Relaxed structures from a DFT study of the C40 VSi2(0001) / 7 Cl atoms per nm² / C40 VSi2(0001) junction

They can include metastable forms and reference structures, such as a clean host or a free molecule. Learned potentials proposed many of the starting structures, and made any amorphous part.

The stack (Cl5Si84V42), relaxed in r2SCAN under constraints:
131
Lattice="9.0595 0 0 -4.5298 7.8458 0 0 0 37" pbc="T T F"
Si 3.397 0.685 6.5
Si 7.927 0.685 6.5
V 1.132 1.961 6.5
V 5.662 1.961 6.5
Si -1.132 3.238 6.5
Si 3.397 3.238 6.5
Si 1.132 4.608 6.5
Si 5.662 4.608 6.5
V -1.132 5.884 6.5
V 3.397 5.884 6.5
Si -3.397 7.161 6.5
Si 1.132 7.161 6.5
V 2.265 0 8.609
V 6.795 0 8.609
Si -0.027 1.323 8.609
Si 4.503 1.323 8.609
Si 2.292 2.6 8.609
Si 6.822 2.6 8.609
V 0 3.923 8.609
V 4.53 3.923 8.609
Si -2.292 5.246 8.609
Si 2.238 5.246 8.609
Si 0.027 6.523 8.609
Si 4.557 6.523 8.609
V 9.051 0.005 10.724
Si 2.295 1.33 10.71
Si 6.818 1.328 10.73
Si -0.03 2.595 10.711
Si 4.502 2.595 10.738
V -2.262 3.924 10.715
V 2.274 3.918 10.72
Si 0.035 5.243 10.699
Si 4.556 5.246 10.71
Si -2.307 6.524 10.701
Si 2.238 6.525 10.709
V -0.003 7.842 10.717
V -1.141 5.882 12.749
Si 3.38 0.676 12.821
V 1.138 1.959 12.802
Si -1.11 3.257 12.826
Si 1.119 4.604 12.822
Si 5.629 4.582 12.821
V 3.391 5.877 12.792
Si -3.393 7.164 12.836
Si 1.159 7.168 12.827
Si 7.93 0.689 12.868
V 5.669 1.975 12.867
Si 3.382 3.23 12.891
Si -0.001 6.515 14.849
Si 4.553 1.206 14.94
Si 2.261 5.229 14.915
Si -2.32 5.258 14.86
Si 4.54 6.536 14.941
V -2.226 7.833 14.929
Si 0.038 1.294 14.958
Si 2.129 2.654 15.043
Si 6.87 2.661 14.992
V 4.487 3.945 14.98
V -0.035 3.993 15.021
V 2.286 7.763 15.002
Si 5.991 1.532 16.824
V 3.533 2.027 16.964
Cl -2.002 7.572 17.242
Cl 4.253 4.183 17.348
Cl -0.297 4.253 17.266
Si 2.258 7.087 17.365
Cl 4.108 7.123 18.604
Cl 1.811 2.455 18.702
Si 5.451 1.626 19.103
Si 0.685 7.048 19.133
V 3.165 0.585 19.268
Si 6.519 0.022 21.066
V 1.967 2.605 21.129
Si -0.335 3.978 21.123
Si 4.207 4.028 21.137
Si -2.549 5.182 21.094
Si 1.966 5.193 21.148
V 4.156 6.544 21.147
Si -0.342 1.362 21.225
Si 4.223 1.487 21.201
V 6.503 2.657 21.187
V -0.347 6.545 21.245
Si -2.65 7.722 21.17
V 5.345 0.664 23.243
Si 0.817 3.309 23.245
Si 5.338 5.865 23.247
V 0.81 0.67 23.315
Si 3.043 1.959 23.278
Si 7.593 1.954 23.28
Si 5.343 3.334 23.26
V -1.444 4.603 23.324
V 3.082 4.589 23.34
Si 0.824 5.855 23.262
Si -1.451 7.243 23.276
Si 3.086 7.228 23.254
Si 4.191 0.031 25.382
Si 8.702 0.025 25.387
Si 1.977 1.301 25.398
Si 6.493 1.301 25.383
V -0.321 2.626 25.384
V 4.21 2.629 25.386
Si 1.912 3.943 25.395
Si 6.448 3.944 25.392
Si -0.284 5.236 25.391
Si 4.248 5.235 25.392
V 1.951 6.548 25.381
V -2.578 6.553 25.383
Si 1.973 0.028 27.496
Si 6.502 0.028 27.496
Si -0.346 1.304 27.496
Si 4.184 1.304 27.496
V 1.946 2.628 27.496
V 6.476 2.628 27.496
Si -0.292 3.951 27.496
Si 4.238 3.951 27.496
Si -2.611 5.227 27.496
Si 1.919 5.227 27.496
V -0.319 6.551 27.496
V 4.211 6.551 27.496
V 0.813 0.666 29.605
V 5.343 0.666 29.605
Si 3.078 1.943 29.605
Si 7.608 1.943 29.605
Si 0.813 3.313 29.605
Si 5.343 3.313 29.605
V -1.452 4.589 29.605
V 3.078 4.589 29.605
Si 0.813 5.866 29.605
Si 5.343 5.866 29.605
Si -1.452 7.235 29.605
Si 3.078 7.235 29.605

The stack (Cl5Si82V41), relaxed in r2SCAN under constraints:
128
Lattice="9.0595 0 0 -4.5298 7.8458 0 0 0 37" pbc="T T F"
Si 3.397 0.685 6.5
Si 7.927 0.685 6.5
V 1.132 1.961 6.5
V 5.662 1.961 6.5
Si -1.132 3.238 6.5
Si 3.397 3.238 6.5
Si 1.132 4.608 6.5
Si 5.662 4.608 6.5
V -1.132 5.884 6.5
V 3.397 5.884 6.5
Si -3.397 7.161 6.5
Si 1.132 7.161 6.5
V 2.265 0 8.609
V 6.795 0 8.609
Si -0.027 1.323 8.609
Si 4.503 1.323 8.609
Si 2.292 2.6 8.609
Si 6.822 2.6 8.609
V 0 3.923 8.609
V 4.53 3.923 8.609
Si -2.292 5.246 8.609
Si 2.238 5.246 8.609
Si 0.027 6.523 8.609
Si 4.557 6.523 8.609
V 4.525 0.001 10.733
Si 2.313 1.319 10.72
Si 6.807 1.328 10.723
Si -0.041 2.597 10.715
Si 4.513 2.593 10.727
V -2.261 3.918 10.712
V 2.27 3.921 10.712
Si 4.57 5.247 10.687
Si 0.008 5.25 10.719
Si -2.278 6.519 10.724
Si 2.211 6.527 10.699
V 4.53 7.843 10.718
V 3.399 5.886 12.723
Si 7.904 0.657 12.822
V 1.137 1.967 12.781
Si 3.398 3.236 12.83
Si 1.116 4.594 12.798
Si 5.635 4.602 12.793
Si -3.351 7.188 12.837
Si 3.389 0.681 12.899
V 5.661 1.968 12.888
Si -1.152 3.22 12.85
V -1.137 5.865 12.877
Si 1.146 7.171 12.852
Si -0.023 1.33 14.838
Si 2.285 5.238 14.831
Si 4.516 6.539 14.802
Si 2.214 2.695 14.923
V 0.034 3.898 14.912
V 4.47 3.973 14.895
Si -2.307 5.011 14.931
Si 4.532 1.347 15.012
Si 0.124 6.474 14.962
V 2.296 7.82 15.017
V 2.249 0.017 15.077
Si 6.834 2.59 15.171
Cl -2.334 5.965 16.894
Si 0.097 7.686 17.024
V 3.439 2.073 17.151
Cl 4.036 4.306 17.23
Cl 1.476 0.934 17.326
Cl 0.122 4.025 17.265
Cl 3.213 7.334 17.262
Si 5.974 1.781 17.363
Si 0.032 6.786 19.412
V 6.852 0.306 19.462
Si 4.515 1.558 19.495
Si 6.839 2.94 19.516
V 2.25 0.317 19.56
Si 2.294 2.905 19.623
V 0.039 4.195 19.567
V 4.526 4.21 19.591
Si -2.257 5.527 19.626
Si -0.015 1.607 19.688
Si 2.262 5.507 19.68
Si 4.612 6.791 19.674
Si 1.178 0.961 21.71
Si 5.693 0.98 21.66
V 3.432 2.248 21.719
Si 1.141 3.544 21.718
Si 5.687 3.52 21.686
Si -1.099 4.89 21.707
Si 3.441 4.89 21.721
V 1.14 6.181 21.741
Si -1.098 7.447 21.659
Si 3.391 7.483 21.688
V -1.125 2.265 21.758
V -3.366 6.173 21.792
V 0.023 0.294 23.82
V 4.553 0.295 23.819
Si 2.265 1.623 23.825
Si 6.773 1.615 23.824
Si 0.051 2.892 23.833
Si 4.579 2.894 23.822
V -2.249 4.219 23.826
V 2.282 4.221 23.826
Si -0.006 5.544 23.831
Si 4.516 5.543 23.842
Si -2.194 6.826 23.828
Si 2.314 6.82 23.823
V 2.286 0.297 25.932
V 6.816 0.297 25.932
Si 0.048 1.62 25.932
Si 4.578 1.62 25.932
Si 2.259 2.896 25.932
Si 6.789 2.896 25.932
V 0.021 4.22 25.932
V 4.551 4.22 25.932
Si -2.217 5.543 25.932
Si 2.313 5.543 25.932
Si -0.006 6.819 25.932
Si 4.524 6.819 25.932
Si 1.153 0.982 28.041
Si 5.683 0.982 28.041
V -1.111 2.258 28.041
V 3.418 2.258 28.041
Si 1.153 3.535 28.041
Si 5.683 3.535 28.041
Si -1.111 4.905 28.041
Si 3.418 4.905 28.041
V -3.376 6.181 28.041
V 1.153 6.181 28.041
Si -1.111 7.457 28.041
Si 3.418 7.457 28.041

The stack (Cl5Si84V42), relaxed in r2SCAN under constraints:
131
Lattice="9.0595 0 0 -4.5298 7.8458 0 0 0 37" pbc="T T F"
Si 3.397 0.685 6.5
Si 7.927 0.685 6.5
V 1.132 1.961 6.5
V 5.662 1.961 6.5
Si -1.132 3.238 6.5
Si 3.397 3.238 6.5
Si 1.132 4.608 6.5
Si 5.662 4.608 6.5
V -1.132 5.884 6.5
V 3.397 5.884 6.5
Si -3.397 7.161 6.5
Si 1.132 7.161 6.5
V 2.265 0 8.609
V 6.795 0 8.609
Si -0.027 1.323 8.609
Si 4.503 1.323 8.609
Si 2.292 2.6 8.609
Si 6.822 2.6 8.609
V 0 3.923 8.609
V 4.53 3.923 8.609
Si -2.292 5.246 8.609
Si 2.238 5.246 8.609
Si 0.027 6.523 8.609
Si 4.557 6.523 8.609
V 4.524 0.002 10.722
V 9.056 0.002 10.724
Si 2.29 1.329 10.731
Si 6.832 1.322 10.722
Si -0.024 2.594 10.725
Si 4.5 2.598 10.715
V -2.26 3.919 10.717
V 2.27 3.925 10.715
Si 0.024 5.246 10.699
Si 4.569 5.241 10.705
Si -2.297 6.527 10.705
Si 2.229 6.527 10.707
Si 3.415 0.693 12.85
V 5.669 1.962 12.807
Si -1.14 3.23 12.848
Si 3.398 3.25 12.841
Si 1.093 4.582 12.805
Si 5.659 4.601 12.84
V -1.142 5.883 12.778
V 3.402 5.884 12.757
Si -3.382 7.174 12.821
Si 1.148 7.166 12.848
Si 7.921 0.671 12.874
V 1.122 1.954 12.868
Si 2.238 5.25 14.821
V 2.33 0.011 14.916
Si -0.056 6.434 14.901
Si 4.549 6.574 14.891
Si 4.654 1.392 14.972
Si 2.181 2.707 14.979
Si 6.79 2.683 14.958
V -0.015 3.935 14.972
V 4.5 3.981 14.951
Si -2.271 5.29 14.963
V 2.251 7.777 15.015
Si -0.017 1.277 15.085
V 3.549 2.247 16.932
V -0.445 7.779 16.892
Si 1.511 0.932 17.033
Cl 4.322 4.456 17.27
Cl 1.964 7.261 17.31
Cl 0.321 4.099 17.406
Cl 6.509 2.696 18.589
Si 1.908 2.848 18.636
Cl -1.339 6.436 18.609
Si 4.828 1.287 18.976
Si 0.356 0.945 19.15
Si 5.797 0.066 20.851
Si 3.512 4.091 20.916
Si 1.34 5.296 20.935
Si 8.013 1.404 20.978
Si 3.542 1.476 20.96
V 1.27 2.666 20.961
V 5.88 2.745 20.985
Si -0.98 4.087 21.036
Si 5.847 5.27 21.015
V -0.982 6.627 20.968
Si -3.207 7.778 20.987
V 3.546 6.614 21.066
V 0.146 0.704 23.069
V 4.686 0.74 23.072
Si 2.401 2.003 23.078
Si 6.927 2.03 23.107
Si 0.162 3.365 23.087
Si 4.669 3.383 23.071
V 2.415 4.657 23.124
Si 0.165 5.927 23.072
Si 4.687 5.923 23.101
Si -2.075 7.292 23.11
Si 2.403 7.31 23.075
V -2.106 4.659 23.17
Si 3.533 0.105 25.204
Si 8.052 0.097 25.194
Si 1.307 1.367 25.197
Si 5.832 1.368 25.202
V -0.986 2.702 25.21
V 3.542 2.693 25.206
Si 1.258 4.012 25.209
Si 5.772 4.014 25.214
Si -0.937 5.304 25.217
Si 3.574 5.299 25.211
V -3.241 6.62 25.211
V 1.294 6.618 25.206
Si 1.312 0.096 27.314
Si 5.842 0.096 27.314
Si 3.523 1.373 27.314
Si 8.053 1.373 27.314
V 1.285 2.696 27.314
V 5.815 2.696 27.314
Si -0.953 4.019 27.314
Si 3.577 4.019 27.314
Si 1.258 5.296 27.314
Si 5.788 5.296 27.314
V -0.98 6.619 27.314
V 3.55 6.619 27.314
V 0.153 0.735 29.423
V 4.683 0.735 29.423
Si 2.418 2.011 29.423
Si 6.947 2.011 29.423
Si 0.153 3.381 29.423
Si 4.683 3.381 29.423
V -2.112 4.657 29.423
V 2.418 4.657 29.423
Si 0.153 5.934 29.423
Si 4.683 5.934 29.423
Si -2.112 7.304 29.423
Si 2.418 7.304 29.423

The stack (Cl5Si82V41), relaxed in r2SCAN under constraints:
128
Lattice="9.0595 0 0 -4.5298 7.8458 0 0 0 37" pbc="T T F"
Si 3.397 0.685 6.5
Si 7.927 0.685 6.5
V 1.132 1.961 6.5
V 5.662 1.961 6.5
Si -1.132 3.238 6.5
Si 3.397 3.238 6.5
Si 1.132 4.608 6.5
Si 5.662 4.608 6.5
V -1.132 5.884 6.5
V 3.397 5.884 6.5
Si -3.397 7.161 6.5
Si 1.132 7.161 6.5
V 2.265 0 8.609
V 6.795 0 8.609
Si -0.027 1.323 8.609
Si 4.503 1.323 8.609
Si 2.292 2.6 8.609
Si 6.822 2.6 8.609
V 0 3.923 8.609
V 4.53 3.923 8.609
Si -2.292 5.246 8.609
Si 2.238 5.246 8.609
Si 0.027 6.523 8.609
Si 4.557 6.523 8.609
V 0.001 0.008 10.716
Si 2.303 1.315 10.704
Si 6.825 1.315 10.715
Si -0.026 2.601 10.695
Si 4.494 2.61 10.712
V 2.26 3.924 10.716
V 6.789 3.923 10.704
Si 0.042 5.246 10.719
Si 4.535 5.255 10.724
Si -2.283 6.514 10.7
V 0.014 7.838 10.733
Si 2.234 6.528 10.756
Si 3.416 0.694 12.847
V 1.134 1.951 12.762
V 5.646 1.963 12.78
Si -1.114 3.237 12.786
Si 3.364 3.214 12.848
Si 5.67 4.601 12.799
V -1.115 5.906 12.797
Si -3.355 7.191 12.776
Si 7.886 0.663 12.856
Si 1.124 4.608 12.864
V 3.399 5.854 12.896
Si 1.126 7.147 12.957
Si 0.048 1.317 14.849
Si 6.762 2.671 14.822
V 4.544 3.912 14.835
V 2.259 0.011 14.89
V -0.074 3.887 14.939
Si -2.246 5.202 14.883
Si 4.674 6.563 14.88
Si 4.481 1.379 15.012
V 6.83 0.037 15.091
Si 2.25 2.597 15.122
Si 2.157 5.089 15.093
Si -0.006 6.445 15.141
Cl 3.879 6.915 16.923
V 4.564 0.044 17.318
Cl 6.548 1.291 17.289
Cl -0.261 3.576 17.288
Cl 4.725 4.021 17.263
Si 1.363 5.898 17.341
Cl -2.31 7.554 17.265
Si 3.304 2.246 17.41
Si -0.106 6.466 19.439
Si 2.184 2.664 19.528
Si 2.24 5.229 19.499
V 6.731 0.071 19.553
Si 4.48 1.396 19.551
V -0.105 3.889 19.621
V -2.355 7.831 19.611
Si -0.084 1.274 19.676
Si 6.724 2.695 19.741
V 4.51 3.972 19.664
Si -2.344 5.258 19.691
Si 4.497 6.555 19.662
Si 1.081 0.69 21.727
Si 5.601 0.7 21.678
V 3.329 1.978 21.705
Si 1.064 3.248 21.713
Si -1.19 4.609 21.743
Si 3.318 4.64 21.713
V 1.056 5.898 21.663
Si -1.187 7.168 21.674
Si 3.313 7.196 21.699
V 7.865 1.982 21.8
Si 5.568 3.274 21.775
V 5.59 5.905 21.806
V 4.461 0.019 23.821
V 8.987 0.018 23.835
Si 2.178 1.342 23.832
Si 6.679 1.336 23.841
Si -0.025 2.62 23.848
Si 4.468 2.612 23.845
V 2.195 3.943 23.839
V 6.727 3.943 23.849
Si -0.076 5.27 23.83
Si 4.414 5.265 23.849
Si -2.283 6.547 23.841
Si 2.21 6.54 23.819
V 2.197 0.019 25.945
V 6.726 0.019 25.945
Si -0.041 1.342 25.945
Si 4.488 1.342 25.945
Si 2.17 2.619 25.945
Si 6.699 2.619 25.945
V -0.068 3.942 25.945
V 4.461 3.942 25.945
Si -2.306 5.265 25.945
Si 2.224 5.265 25.945
Si -0.095 6.542 25.945
Si 4.434 6.542 25.945
Si 1.064 0.704 28.054
Si 5.594 0.704 28.054
V 3.329 1.981 28.054
V 7.859 1.981 28.054
Si 1.064 3.257 28.054
Si 5.594 3.257 28.054
Si -1.201 4.627 28.054
Si 3.329 4.627 28.054
V 1.064 5.904 28.054
V 5.594 5.904 28.054
Si -1.201 7.18 28.054
Si 3.329 7.18 28.054

The stack (Cl5Si84V42), relaxed in r2SCAN under constraints:
131
Lattice="9.0595 0 0 -4.5298 7.8458 0 0 0 37" pbc="T T F"
Si 3.397 0.685 6.5
Si 7.927 0.685 6.5
V 1.132 1.961 6.5
V 5.662 1.961 6.5
Si -1.132 3.238 6.5
Si 3.397 3.238 6.5
Si 1.132 4.608 6.5
Si 5.662 4.608 6.5
V -1.132 5.884 6.5
V 3.397 5.884 6.5
Si -3.397 7.161 6.5
Si 1.132 7.161 6.5
V 2.265 0 8.609
V 6.795 0 8.609
Si -0.027 1.323 8.609
Si 4.503 1.323 8.609
Si 2.292 2.6 8.609
Si 6.822 2.6 8.609
V 0 3.923 8.609
V 4.53 3.923 8.609
Si -2.292 5.246 8.609
Si 2.238 5.246 8.609
Si 0.027 6.523 8.609
Si 4.557 6.523 8.609
V 0.004 0.001 10.718
V 4.531 0 10.722
Si 2.292 1.32 10.723
Si 6.832 1.318 10.703
Si -0.023 2.602 10.715
Si 4.495 2.602 10.7
V 2.261 3.925 10.716
V 6.793 3.919 10.708
Si 0.038 5.247 10.72
Si 4.549 5.246 10.724
Si -2.292 6.521 10.712
Si 2.242 6.522 10.725
V 5.662 1.96 12.749
Si 7.908 0.671 12.837
V 1.118 1.962 12.813
Si -1.123 3.249 12.831
Si 3.401 3.236 12.81
Si 5.693 4.632 12.829
V -1.123 5.899 12.803
Si -3.375 7.186 12.835
Si 3.395 0.682 12.869
Si 1.121 4.596 12.853
V 3.391 5.876 12.851
Si 1.127 7.158 12.854
V 4.578 3.885 14.841
Si 2.316 2.572 14.939
Si 6.72 2.645 14.898
Si 4.605 6.486 14.923
V 6.785 0.027 14.952
Si 4.577 1.341 14.957
Si -0.073 1.376 14.961
V 0.019 3.894 15.002
Si -2.195 5.214 14.998
Si 2.243 5.218 15.031
Si -0.049 6.591 14.978
V -2.304 7.832 15.014
Si 3.94 5.179 16.784
V 4.223 7.788 16.917
V 1.248 1.799 17.019
Cl 6.606 0.353 17.347
Cl -0.031 3.751 17.334
Si -2.327 7.19 17.345
Cl 2.766 2.925 18.558
Si 5.061 5.981 18.646
Cl -0.45 6.86 18.591
Cl 6.256 3.193 18.778
Si 0.698 0.571 19.149
Si 2.134 0.234 20.999
Si 6.516 0.243 21.018
Si -0.304 1.596 20.995
V 2.103 2.865 20.95
V 6.516 2.864 20.98
Si -0.211 4.183 21.044
Si 2.099 5.488 21.005
V 4.371 6.724 20.953
V -0.224 6.761 21.023
Si 4.367 1.516 21.097
Si 4.267 4.182 21.091
Si -2.418 5.452 21.086
V 0.92 0.894 23.1
Si 3.171 2.174 23.128
Si 0.933 3.52 23.125
Si 0.925 6.078 23.132
Si 5.444 6.089 23.134
Si 3.195 7.45 23.106
V 5.457 0.878 23.221
Si 7.689 2.176 23.161
Si 5.456 3.526 23.16
V -1.332 4.8 23.218
V 3.18 4.809 23.206
Si -1.315 7.433 23.153
Si 8.829 0.247 25.245
Si 2.072 1.511 25.25
Si 4.282 0.244 25.276
Si 6.624 1.512 25.282
V -0.209 2.844 25.265
V 4.312 2.838 25.267
Si 2.021 4.163 25.27
Si 6.555 4.162 25.28
Si -0.168 5.443 25.274
Si 4.354 5.446 25.27
V -2.47 6.76 25.262
V 2.065 6.77 25.261
Si 2.083 0.241 27.372
Si 6.613 0.241 27.372
Si -0.236 1.518 27.372
Si 4.294 1.518 27.372
V 2.056 2.841 27.372
V 6.586 2.841 27.372
Si -0.182 4.164 27.372
Si 4.348 4.164 27.372
Si -2.501 5.44 27.372
Si 2.029 5.44 27.372
V -0.209 6.764 27.372
V 4.321 6.764 27.372
V 0.923 0.879 29.481
V 5.453 0.879 29.481
Si 3.188 2.156 29.481
Si 7.718 2.156 29.481
Si 0.923 3.526 29.481
Si 5.453 3.526 29.481
V -1.342 4.802 29.481
V 3.188 4.802 29.481
Si 0.923 6.079 29.481
Si 5.453 6.079 29.481
Si -1.342 7.449 29.481
Si 3.188 7.449 29.481

The stack (Cl5Si80V40, net moment 0.4 μB), relaxed in r2SCAN under constraints:
125
Lattice="9.0595 0 0 -4.5298 7.8458 0 0 0 37" pbc="T T F"
Si 3.397 0.685 6.5
Si 7.927 0.685 6.5
V 1.132 1.961 6.5
V 5.662 1.961 6.5
Si -1.132 3.238 6.5
Si 3.397 3.238 6.5
Si 1.132 4.608 6.5
Si 5.662 4.608 6.5
V -1.132 5.884 6.5
V 3.397 5.884 6.5
Si -3.397 7.161 6.5
Si 1.132 7.161 6.5
V 2.265 0 8.609
V 6.795 0 8.609
Si -0.027 1.323 8.609
Si 4.503 1.323 8.609
Si 2.292 2.6 8.609
Si 6.822 2.6 8.609
V 0 3.923 8.609
V 4.53 3.923 8.609
Si -2.292 5.246 8.609
Si 2.238 5.246 8.609
Si 0.027 6.523 8.609
Si 4.557 6.523 8.609
V 4.524 0.004 10.717
Si 2.282 1.329 10.738
Si 6.831 1.33 10.704
Si -0.024 2.598 10.737
Si 4.489 2.594 10.704
V -2.261 3.92 10.725
V 2.262 3.927 10.723
Si 0.037 5.243 10.724
Si 4.564 5.248 10.714
Si -2.299 6.523 10.72
Si 2.235 6.517 10.71
V 4.529 7.841 10.717
Si 7.897 0.673 12.815
V 5.663 1.965 12.77
Si 3.424 3.269 12.817
Si 5.661 4.6 12.845
V -1.131 5.884 12.801
V 3.397 5.893 12.795
Si 1.143 7.169 12.82
Si 3.397 0.68 12.857
V 1.121 1.959 12.891
Si -1.12 3.248 12.884
Si 1.118 4.587 12.88
Si -3.391 7.169 12.858
Si 4.575 1.328 14.933
Si 6.727 2.596 14.924
Si 2.371 2.669 14.891
Si -2.266 5.22 14.935
Si 2.298 5.26 14.947
Si 0.002 6.579 14.89
V 6.765 0.001 14.984
Si -0.05 1.161 14.974
V 4.538 3.941 14.993
Si 4.505 6.515 14.959
V -2.218 7.823 15.001
V 0 3.949 15.119
Cl 0.164 2.172 16.905
Cl 2.427 0.018 17.415
Cl 6.701 0.042 17.431
Cl 4.566 4.064 17.428
Cl 0.017 5.06 17.473
V 6.797 0.242 19.831
V 2.285 0.254 19.835
V 0.019 4.231 19.844
V 4.556 4.18 19.841
Si -0.015 1.585 19.897
Si 4.525 1.579 19.911
Si 2.293 2.861 19.894
Si 6.857 2.869 19.887
Si -2.278 5.492 19.936
Si 2.305 5.471 19.942
Si 4.569 6.799 19.905
Si 0.003 6.838 19.967
Si 1.153 0.944 21.998
Si 5.688 0.934 21.999
Si 1.141 3.515 21.995
Si 5.679 3.507 21.993
Si -1.104 4.861 22.006
Si 3.436 4.855 22.014
Si -1.14 7.448 22.024
Si 3.404 7.433 21.995
V -1.115 2.224 22.051
V 3.412 2.228 22.051
V 1.151 6.147 22.055
V -3.384 6.152 22.061
V 0.016 0.265 24.133
V 4.547 0.267 24.135
Si 2.246 1.591 24.136
Si 6.778 1.59 24.135
Si 0.05 2.863 24.134
Si 4.582 2.863 24.134
V -2.249 4.187 24.134
V 2.28 4.187 24.131
Si -0.017 5.512 24.137
Si 4.512 5.514 24.141
Si -2.217 6.784 24.143
Si 2.317 6.787 24.136
V 2.281 0.265 26.246
V 6.811 0.265 26.246
Si 0.043 1.588 26.246
Si 4.573 1.588 26.246
Si 2.254 2.865 26.246
Si 6.784 2.865 26.246
V 0.016 4.188 26.246
V 4.546 4.188 26.246
Si -2.222 5.511 26.246
Si 2.308 5.511 26.246
Si -0.011 6.788 26.246
Si 4.519 6.788 26.246
Si 1.149 0.95 28.355
Si 5.678 0.95 28.355
V -1.116 2.226 28.355
V 3.414 2.226 28.355
Si 1.149 3.503 28.355
Si 5.679 3.503 28.355
Si -1.116 4.873 28.355
Si 3.414 4.873 28.355
V -3.381 6.149 28.355
V 1.149 6.149 28.355
Si -1.116 7.426 28.355
Si 3.414 7.426 28.355

The stack (Cl5Si80V40, net moment 0.3 μB), relaxed in r2SCAN under constraints:
125
Lattice="9.0595 0 0 -4.5298 7.8458 0 0 0 37" pbc="T T F"
Si 3.397 0.685 6.5
Si 7.927 0.685 6.5
V 1.132 1.961 6.5
V 5.662 1.961 6.5
Si -1.132 3.238 6.5
Si 3.397 3.238 6.5
Si 1.132 4.608 6.5
Si 5.662 4.608 6.5
V -1.132 5.884 6.5
V 3.397 5.884 6.5
Si -3.397 7.161 6.5
Si 1.132 7.161 6.5
V 2.265 0 8.609
V 6.795 0 8.609
Si -0.027 1.323 8.609
Si 4.503 1.323 8.609
Si 2.292 2.6 8.609
Si 6.822 2.6 8.609
V 0 3.923 8.609
V 4.53 3.923 8.609
Si -2.292 5.246 8.609
Si 2.238 5.246 8.609
Si 0.027 6.523 8.609
Si 4.557 6.523 8.609
V 0.001 0 10.723
Si 2.3 1.324 10.713
Si 6.829 1.324 10.717
Si -0.038 2.6 10.716
Si 4.498 2.597 10.716
V -2.266 3.923 10.723
V 2.264 3.923 10.718
Si 0.032 5.249 10.719
Si 4.566 5.248 10.72
Si -2.3 6.521 10.721
Si 2.231 6.52 10.72
V 0.001 7.845 10.72
Si 3.383 0.67 12.844
V 1.127 1.957 12.786
V 5.665 1.964 12.798
Si 3.412 3.252 12.841
V -1.133 5.883 12.805
V 3.4 5.886 12.802
Si 7.915 0.674 12.853
Si -1.123 3.247 12.859
Si 1.122 4.596 12.851
Si 5.654 4.597 12.861
Si -3.391 7.169 12.863
Si 1.14 7.172 12.857
Si 0.017 1.304 14.934
Si 4.554 1.292 14.915
Si 2.239 2.61 14.894
Si 2.287 5.245 14.934
V 2.274 0.016 15.022
V 6.8 0.007 15.019
Si 6.77 2.63 14.956
V 0.019 3.922 15.023
V 4.494 3.897 15.021
Si -2.239 5.24 14.96
Si -0.023 6.531 14.956
Si 4.512 6.515 14.966
Cl 6.889 0.1 17.428
Cl 2.37 0.267 17.436
Cl 3.86 3.372 17.412
Cl 0.224 3.908 17.429
Cl -2.885 5.092 17.969
V 4.719 4.006 19.734
V 6.987 0.098 19.867
V 2.473 0.16 19.857
Si 0.165 1.437 19.926
Si 4.74 1.377 19.929
Si 7.062 2.678 19.937
V 0.224 3.999 19.876
Si 2.434 5.34 19.905
Si -1.896 5.358 19.896
Si 0.261 6.636 19.889
Si 2.445 2.722 19.968
Si 4.669 6.752 19.968
Si 1.34 0.771 22.006
Si 5.878 0.781 22.016
Si 1.333 3.347 22.038
Si 5.855 3.353 21.975
Si -0.889 4.67 22.044
Si 3.621 4.686 21.971
V -3.178 5.978 21.963
Si -0.922 7.271 21.991
Si 3.579 7.28 22.042
V -0.925 2.064 22.086
V 3.605 2.059 22.053
V 1.342 5.976 22.061
V 0.205 0.103 24.136
V 4.734 0.095 24.131
Si 2.441 1.42 24.137
Si 6.963 1.423 24.147
Si 4.775 2.702 24.13
V -2.058 4.017 24.134
V 2.484 4.025 24.133
Si 4.715 5.348 24.115
Si 0.174 5.352 24.145
Si -2.035 6.617 24.118
Si 2.507 6.611 24.147
Si 0.243 2.696 24.153
V 2.473 0.098 26.247
V 7.003 0.098 26.247
Si 0.235 1.421 26.247
Si 4.765 1.421 26.247
Si 2.446 2.697 26.247
Si 6.976 2.697 26.247
V 0.208 4.021 26.247
V 4.738 4.021 26.247
Si -2.03 5.344 26.247
Si 2.5 5.344 26.247
Si 0.181 6.62 26.247
Si 4.711 6.62 26.247
Si 1.341 0.783 28.355
Si 5.87 0.783 28.355
V -0.924 2.059 28.355
V 3.605 2.059 28.355
Si 1.341 3.336 28.355
Si 5.87 3.336 28.355
Si -0.924 4.706 28.355
Si 3.605 4.706 28.355
V -3.189 5.982 28.355
V 1.341 5.982 28.355
Si -0.924 7.259 28.355
Si 3.605 7.259 28.355
